Relaxed surfaces of UAu4 (I4/m)

Miller indices refer to the conventional cell with roughly a = 6.7 Å, c = 4.6 Å. A slab's termination, or an adsorbate's site, needn't be the most stable one. Unless it was free, the lattice is the bulk crystal's, which may come from another functional.

A (121) slab with OH added as an adsorbate (24 Au, 1 H, 1 O and 6 U atoms, net moment 0.6 μB), relaxed in RPBE with the first 20 atoms held:
32
Lattice="8.1542 0 0 3.0107 10.1462 0 0 0 20.6527" pbc="T T F"
Au 8.621 1.709 6.339
Au 10.126 6.782 6.339
Au 3.247 0.672 6.391
Au 7.935 4.818 6.412
Au 4.752 5.745 6.391
Au 9.44 9.891 6.412
Au 2.588 3.732 6.594
Au 4.093 8.805 6.594
U 5.649 2.743 6.694
U 7.154 7.816 6.694
Au 8.824 3.577 9.027
Au 5.972 4.732 8.98
Au 10.33 8.65 9.027
Au 7.478 9.805 8.98
U 1.505 0.587 9.076
Au 3.846 2.67 9.126
U 3.011 5.66 9.076
Au 5.351 7.743 9.126
Au 6.698 1.514 9.173
Au 8.203 6.587 9.173
Au 1.963 2.488 11.523
U 8.533 8.557 11.458
Au 3.435 7.608 11.568
Au 7.94 0.473 11.715
Au 4.752 1.385 11.659
U 7.054 3.511 11.673
Au 9.471 5.575 11.729
Au 6.225 6.537 11.685
Au 4.061 4.541 11.758
Au 5.563 9.604 11.817
O 7.085 3.489 13.714
H 7.002 3.459 14.678

A (121) slab (24 Au and 6 U atoms), relaxed in RPBE with the first 20 atoms held:
30
Lattice="8.1542 0 0 3.0107 10.1462 0 0 0 20.6527" pbc="T T F"
Au 8.621 1.709 6.339
Au 10.126 6.782 6.339
Au 3.247 0.672 6.391
Au 7.935 4.818 6.412
Au 4.752 5.745 6.391
Au 9.44 9.891 6.412
Au 2.588 3.732 6.594
Au 4.093 8.805 6.594
U 5.649 2.743 6.694
U 7.154 7.816 6.694
Au 8.824 3.577 9.027
Au 5.972 4.732 8.98
Au 10.33 8.65 9.027
Au 7.478 9.805 8.98
U 1.505 0.587 9.076
Au 3.846 2.67 9.126
U 3.011 5.66 9.076
Au 5.351 7.743 9.126
Au 6.698 1.514 9.173
Au 8.203 6.587 9.173
U 7.027 3.504 11.461
U 8.519 8.555 11.461
Au 1.928 2.493 11.564
Au 3.424 7.584 11.564
Au 4.753 1.415 11.734
Au 6.222 6.503 11.744
Au 7.909 0.49 11.755
Au 4.051 4.515 11.816
Au 9.438 5.554 11.756
Au 5.555 9.604 11.806
